Relaxed structures from a DFT study of Sc on Ti's site in TiO2 (I41/amd)

They can include metastable forms and reference structures, such as a clean host or a free molecule. Learned potentials proposed many of the starting structures, and made any amorphous part.

A periodic cell (O108ScTi53, charge -1), relaxed in HSE06:
162
Lattice="-3.7593 7.5187 9.5863 -7.5187 3.7593 -9.5863 -13.1577 -1.8797 4.7931" pbc="T T T"
Ti -9.397 3.752 -7.188
O -11.282 3.769 -6.781
O -7.514 3.76 -6.771
O -13.166 3.742 -5.219
O -9.393 3.742 -5.217
Ti -15.043 3.764 -4.793
Ti -11.281 3.764 -4.811
Ti -7.519 3.761 -4.794
O -18.779 1.885 -4.361
O -15.021 1.887 -4.367
O -11.271 1.864 -4.381
O -7.51 1.877 -4.374
O -3.754 1.882 -4.373
O -11.279 5.596 -4.419
O -7.523 5.637 -4.373
O -11.279 7.435 -2.889
O -11.277 3.743 -2.832
O -18.805 3.765 -2.814
O -15.051 3.766 -2.816
O -7.516 3.757 -2.818
Ti -18.792 1.876 -2.393
Ti -15.037 1.887 -2.397
Ti -11.272 1.879 -2.41
Ti -7.517 1.877 -2.4
Ti -3.758 1.878 -2.396
Ti -15.04 5.643 -2.392
Ti -11.278 5.628 -2.423
Ti -7.518 5.638 -2.396
O -16.918 1.892 -1.973
O -13.158 1.888 -1.991
O -9.395 1.877 -1.984
O -5.641 1.882 -1.977
O -16.923 5.638 -1.97
O -13.163 5.627 -1.979
O -9.395 5.625 -1.979
O -18.795 1.884 -0.413
O -15.04 1.905 -0.424
O -11.271 1.904 -0.432
O -7.522 1.882 -0.423
O -3.762 1.874 -0.419
O -18.802 5.635 -0.416
O -15.042 5.649 -0.418
O -7.518 5.643 -0.419
O -11.276 5.656 -0.43
O -11.279 9.398 -0.289
Ti -16.916 1.884 0.002
Ti -13.156 1.884 -0.017
Ti -9.403 1.883 -0.003
Ti -5.644 1.878 -0.001
Ti -20.681 5.645 0.004
Ti -16.921 5.643 0.004
Ti -13.155 5.642 -0.004
Ti -9.405 5.643 -0.002
Ti -5.641 5.639 0.002
Ti -13.153 9.396 0.015
Ti -9.412 9.399 0.016
O -13.155 0.048 0.372
O -9.409 0.004 0.419
O -5.665 0.002 0.425
O -1.898 0.002 0.427
O -16.92 3.762 0.424
O -13.154 3.782 0.416
O -9.395 3.764 0.417
O -5.644 3.757 0.415
O -16.942 7.511 0.433
O -13.174 7.518 0.433
O -9.378 7.515 0.432
O -16.92 1.881 1.978
O -13.158 1.902 1.961
O -9.398 1.885 1.971
O -5.652 1.879 1.974
O -1.863 1.879 1.974
O -20.663 5.635 1.98
O -16.915 5.635 1.985
O -13.149 5.643 1.983
O -9.41 5.636 1.977
O -5.64 5.634 1.979
O -16.926 9.398 1.992
O -13.173 9.4 2.009
O -9.377 9.399 2.011
Ti -13.158 0.015 2.369
Ti -9.403 0.002 2.393
Ti -5.647 -0.001 2.398
Ti -16.915 3.757 2.401
Ti -13.155 3.766 2.391
Ti -9.396 3.763 2.395
Ti -5.637 3.754 2.394
Ti -20.666 7.517 2.424
Ti -16.917 7.512 2.411
Ti -13.156 7.52 2.404
Ti -9.39 7.52 2.402
O -15.041 0.016 2.813
O -11.277 0.02 2.814
O -7.526 0.013 2.817
O -3.761 3.737 2.783
O -18.795 3.756 2.819
O -15.036 3.763 2.816
O -11.277 3.759 2.819
O -7.525 3.767 2.816
O -18.782 7.517 2.833
O -15.034 7.513 2.817
O -11.273 7.524 2.82
O -7.519 7.501 2.82
O -22.474 7.519 2.89
O -13.158 -0.013 4.363
O -9.401 -0.003 4.373
O -5.645 3.741 4.362
O -16.915 3.75 4.375
O -13.156 3.756 4.374
O -9.398 3.759 4.375
O -20.634 7.519 4.42
O -16.902 7.511 4.382
O -13.15 7.509 4.378
O -9.394 7.511 4.382
Ti -15.034 -0.003 4.79
Ti -11.285 0.001 4.792
Ti -15.035 3.759 4.794
Ti -11.28 3.761 4.794
Ti -7.521 3.765 4.795
Ti -3.761 3.771 4.778
Ti -18.802 7.521 4.812
Ti -15.04 7.52 4.794
Ti -11.278 7.516 4.793
Ti -7.516 7.514 4.797
O -3.76 5.639 5.083
O -15.03 1.874 5.206
O -11.278 1.879 5.212
O -7.516 1.882 5.214
O -18.78 5.633 5.218
O -15.029 5.63 5.21
O -11.276 5.636 5.213
O -7.506 5.638 5.224
O -15.044 3.753 6.768
O -11.279 3.758 6.769
O -7.54 3.758 6.773
O -18.808 7.522 6.783
O -15.032 7.514 6.77
O -11.282 7.517 6.771
O -7.535 7.522 6.774
Ti -15.039 1.871 7.185
Ti -11.282 1.876 7.192
Ti -18.79 5.637 7.189
Ti -15.039 5.636 7.184
Ti -11.286 5.635 7.196
Ti -7.535 5.638 7.219
Sc -3.762 5.64 7.19
O -13.156 1.891 7.61
O -13.162 5.629 7.605
O -9.421 5.639 7.626
O -16.919 5.654 7.578
O -5.727 5.639 7.682
O -15.035 1.858 9.155
O -11.302 5.635 9.171
O -7.568 5.635 9.215
O -18.8 5.656 9.161
O -15.038 5.654 9.155
Ti -16.916 5.633 9.572
Ti -13.162 5.635 9.591
Ti -9.404 5.636 9.604
O -13.176 3.757 10.018
O -16.917 5.726 11.491
O -13.147 5.643 11.566

A periodic cell (O108ScTi53, charge -1), relaxed in DD-r2SCAN (16.6% exact exchange):
162
Lattice="-3.7584 7.5168 9.5413 -7.5168 3.7584 -9.5413 -13.1544 -1.8792 4.7706" pbc="T T T"
Ti -9.395 3.751 -7.155
O -11.279 3.769 -6.756
O -7.512 3.757 -6.746
O -13.162 3.742 -5.187
O -9.391 3.742 -5.186
Ti -15.038 3.762 -4.77
Ti -11.278 3.762 -4.788
Ti -7.517 3.759 -4.772
O -15.018 1.886 -4.353
O -11.268 1.864 -4.368
O -7.508 1.877 -4.361
O -3.753 1.881 -4.36
O -11.276 5.596 -4.404
O -7.521 5.636 -4.359
O -18.774 1.884 -4.347
O -11.276 7.435 -2.867
O -11.274 3.742 -2.812
O -18.801 3.763 -2.794
O -15.047 3.764 -2.796
O -7.514 3.756 -2.798
Ti -18.788 1.876 -2.382
Ti -15.033 1.886 -2.385
Ti -11.27 1.878 -2.398
Ti -7.515 1.877 -2.389
Ti -3.757 1.877 -2.385
Ti -15.036 5.641 -2.381
Ti -11.275 5.627 -2.411
Ti -7.516 5.636 -2.385
O -16.913 1.892 -1.971
O -13.154 1.887 -1.988
O -9.393 1.877 -1.982
O -5.639 1.882 -1.974
O -16.918 5.636 -1.968
O -13.159 5.626 -1.976
O -9.393 5.623 -1.977
O -18.79 1.884 -0.405
O -15.036 1.904 -0.414
O -11.269 1.903 -0.423
O -7.52 1.881 -0.415
O -3.761 1.873 -0.41
O -18.797 5.633 -0.407
O -15.038 5.647 -0.409
O -7.516 5.641 -0.411
O -11.273 5.655 -0.421
O -11.276 9.395 -0.281
Ti -16.911 1.883 0.002
Ti -13.152 1.884 -0.016
Ti -9.4 1.882 -0.003
Ti -5.642 1.877 -0.001
Ti -1.875 1.875 -0.003
Ti -20.676 5.643 0.003
Ti -16.917 5.641 0.004
Ti -13.151 5.641 -0.004
Ti -9.402 5.641 -0.002
Ti -5.639 5.637 0.002
Ti -13.15 9.394 0.015
Ti -9.408 9.396 0.016
O -13.151 0.046 0.365
O -9.406 0.004 0.41
O -5.663 0.002 0.416
O -1.898 0.002 0.418
O -16.915 3.761 0.416
O -13.151 3.78 0.407
O -9.393 3.763 0.408
O -5.643 3.756 0.406
O -16.937 7.51 0.424
O -13.171 7.516 0.424
O -9.374 7.513 0.423
O -16.916 1.88 1.975
O -13.155 1.9 1.959
O -9.395 1.884 1.969
O -5.651 1.878 1.972
O -1.861 1.878 1.971
O -20.658 5.633 1.978
O -16.911 5.633 1.983
O -13.145 5.641 1.98
O -9.409 5.635 1.975
O -5.637 5.632 1.977
O -16.921 9.395 1.989
O -13.171 9.397 2.006
O -9.373 9.396 2.008
Ti -13.154 0.015 2.358
Ti -9.4 0.002 2.382
Ti -5.645 -0.001 2.386
Ti -16.911 3.756 2.39
Ti -13.151 3.765 2.38
Ti -9.394 3.762 2.384
Ti -5.635 3.753 2.383
Ti -20.661 7.516 2.412
Ti -16.912 7.511 2.399
Ti -13.152 7.518 2.392
Ti -9.388 7.518 2.391
O -15.037 0.016 2.793
O -11.274 0.02 2.795
O -7.523 0.013 2.797
O -3.759 3.734 2.763
O -18.79 3.755 2.799
O -15.032 3.762 2.796
O -11.274 3.757 2.798
O -7.522 3.767 2.795
O -18.777 7.515 2.813
O -15.03 7.51 2.797
O -11.27 7.524 2.799
O -7.516 7.498 2.8
O -22.469 7.517 2.868
O -13.154 -0.014 4.349
O -5.643 3.739 4.348
O -9.399 -0.003 4.36
O -16.911 3.749 4.362
O -13.152 3.755 4.36
O -9.395 3.758 4.361
O -20.631 7.517 4.405
O -16.898 7.509 4.369
O -13.147 7.507 4.364
O -9.391 7.508 4.368
Ti -11.282 0 4.77
Ti -15.031 3.757 4.772
Ti -11.277 3.759 4.771
Ti -7.518 3.764 4.772
Ti -3.759 3.77 4.756
Ti -18.796 7.519 4.789
Ti -15.035 7.517 4.771
Ti -11.275 7.514 4.771
Ti -7.514 7.512 4.775
O -3.758 5.637 5.052
O -15.026 1.874 5.175
O -11.275 1.878 5.181
O -7.514 1.881 5.183
O -18.776 5.631 5.187
O -15.025 5.629 5.178
O -11.273 5.635 5.182
O -7.504 5.637 5.193
O -15.041 3.752 6.743
O -11.275 3.757 6.744
O -7.538 3.757 6.748
O -15.027 7.513 6.745
O -11.28 7.515 6.746
O -7.533 7.52 6.749
O -18.803 7.52 6.758
Ti -15.036 1.87 7.151
Ti -11.279 1.876 7.158
Ti -18.785 5.635 7.156
Ti -15.035 5.635 7.15
Ti -11.282 5.634 7.162
Ti -7.532 5.637 7.184
Sc -3.76 5.639 7.156
O -16.915 5.654 7.536
O -13.152 1.891 7.567
O -13.159 5.627 7.562
O -9.418 5.637 7.584
O -5.723 5.637 7.638
O -15.031 1.857 9.119
O -11.298 5.633 9.135
O -18.795 5.655 9.124
O -15.034 5.653 9.119
O -7.564 5.634 9.178
Ti -16.911 5.632 9.527
Ti -13.159 5.634 9.546
Ti -9.402 5.634 9.559
O -13.172 3.756 9.964
O -16.913 5.723 11.445
O -13.143 5.642 11.519

A periodic cell (O108ScTi53, charge -1), relaxed in r2SCAN:
162
Lattice="-3.7774 7.5549 9.5809 -7.5549 3.7774 -9.5809 -13.221 -1.8887 4.7904" pbc="T T T"
Ti -9.442 3.769 -7.184
O -11.337 3.789 -6.788
O -7.551 3.776 -6.778
O -13.228 3.76 -5.205
O -9.438 3.76 -5.204
Ti -15.115 3.782 -4.79
Ti -11.336 3.782 -4.808
Ti -7.556 3.779 -4.792
O -18.868 1.893 -4.369
O -15.093 1.895 -4.375
O -11.324 1.874 -4.389
O -7.546 1.886 -4.382
O -3.772 1.89 -4.381
O -11.333 5.626 -4.425
O -7.558 5.664 -4.381
O -11.334 7.475 -2.874
O -18.898 3.782 -2.802
O -15.123 3.784 -2.804
O -11.332 3.762 -2.821
O -7.552 3.775 -2.806
Ti -18.882 1.884 -2.392
Ti -15.108 1.895 -2.395
Ti -11.326 1.887 -2.408
Ti -7.553 1.885 -2.399
Ti -3.776 1.886 -2.395
Ti -15.112 5.669 -2.391
Ti -11.331 5.655 -2.42
Ti -7.554 5.664 -2.395
O -16.998 1.903 -1.983
O -13.221 1.897 -2
O -9.44 1.887 -1.993
O -5.668 1.891 -1.986
O -17.004 5.664 -1.98
O -13.225 5.655 -1.988
O -9.44 5.652 -1.988
O -18.885 1.893 -0.403
O -15.112 1.913 -0.413
O -11.326 1.912 -0.421
O -7.558 1.89 -0.413
O -3.78 1.883 -0.408
O -18.892 5.661 -0.406
O -15.114 5.676 -0.407
O -11.33 5.682 -0.42
O -7.554 5.669 -0.409
O -11.333 9.443 -0.282
Ti -16.998 1.893 0.001
Ti -13.219 1.894 -0.017
Ti -9.448 1.892 -0.003
Ti -5.671 1.887 0
Ti -1.885 1.886 -0.002
Ti -20.78 5.672 0.003
Ti -17.003 5.669 0.004
Ti -13.218 5.67 -0.004
Ti -9.45 5.67 -0.002
Ti -5.668 5.666 0.003
Ti -13.217 9.441 0.013
Ti -9.456 9.444 0.014
O -13.217 0.045 0.364
O -9.454 0.003 0.408
O -5.691 0.001 0.414
O -1.907 0.001 0.416
O -17 3.78 0.414
O -13.217 3.799 0.406
O -9.439 3.782 0.407
O -5.671 3.775 0.404
O -17.023 7.548 0.422
O -13.237 7.554 0.422
O -9.421 7.552 0.421
O -17.002 1.89 1.987
O -13.222 1.91 1.97
O -9.443 1.893 1.981
O -5.681 1.888 1.984
O -1.87 1.887 1.983
O -20.763 5.662 1.989
O -16.998 5.662 1.994
O -13.212 5.67 1.991
O -9.457 5.663 1.986
O -5.665 5.661 1.988
O -17.007 9.443 2.001
O -13.239 9.445 2.017
O -9.42 9.444 2.02
Ti -13.221 0.015 2.369
Ti -9.447 0.001 2.392
Ti -5.673 -0.002 2.397
Ti -16.996 3.775 2.4
Ti -13.218 3.784 2.39
Ti -9.441 3.78 2.394
Ti -5.662 3.772 2.393
Ti -16.997 7.548 2.409
Ti -20.765 7.553 2.421
Ti -13.218 7.556 2.402
Ti -9.435 7.556 2.4
O -15.113 0.016 2.802
O -11.332 0.021 2.803
O -7.562 0.013 2.805
O -18.886 3.774 2.808
O -15.108 3.782 2.805
O -11.331 3.777 2.807
O -7.56 3.787 2.804
O -3.778 3.753 2.772
O -15.106 7.548 2.805
O -7.554 7.536 2.808
O -18.872 7.554 2.822
O -11.327 7.563 2.807
O -22.585 7.555 2.875
O -13.221 -0.014 4.371
O -9.446 -0.004 4.381
O -16.996 3.767 4.383
O -13.219 3.774 4.382
O -9.443 3.776 4.382
O -5.671 3.758 4.37
O -16.984 7.546 4.39
O -13.213 7.545 4.385
O -9.439 7.546 4.389
O -20.736 7.555 4.426
Ti -11.339 0.001 4.79
Ti -15.108 3.777 4.792
Ti -11.334 3.779 4.791
Ti -7.556 3.784 4.792
Ti -3.779 3.79 4.778
Ti -18.892 7.557 4.809
Ti -15.112 7.556 4.791
Ti -11.332 7.552 4.79
Ti -7.552 7.551 4.794
O -3.777 5.666 5.073
O -15.102 1.883 5.193
O -11.331 1.887 5.2
O -7.551 1.891 5.201
O -18.871 5.66 5.205
O -15.1 5.658 5.197
O -11.329 5.663 5.2
O -7.541 5.665 5.211
O -15.118 3.772 6.775
O -11.332 3.776 6.775
O -7.577 3.776 6.779
O -18.899 7.559 6.789
O -15.103 7.551 6.776
O -11.337 7.553 6.777
O -7.572 7.557 6.78
Ti -15.112 1.879 7.182
Ti -11.336 1.885 7.188
Ti -18.88 5.664 7.186
Ti -15.111 5.663 7.18
Ti -11.339 5.662 7.192
Ti -7.57 5.665 7.213
Sc -3.779 5.667 7.186
O -13.219 1.902 7.596
O -17 5.684 7.565
O -13.225 5.656 7.591
O -9.465 5.667 7.612
O -5.75 5.666 7.665
O -15.107 1.866 9.161
O -18.889 5.684 9.166
O -15.11 5.681 9.16
O -11.355 5.662 9.176
O -7.601 5.662 9.218
Ti -16.997 5.662 9.569
Ti -13.225 5.663 9.586
Ti -9.45 5.663 9.598
O -13.238 3.775 10.001
O -16.999 5.749 11.498
O -13.21 5.67 11.57
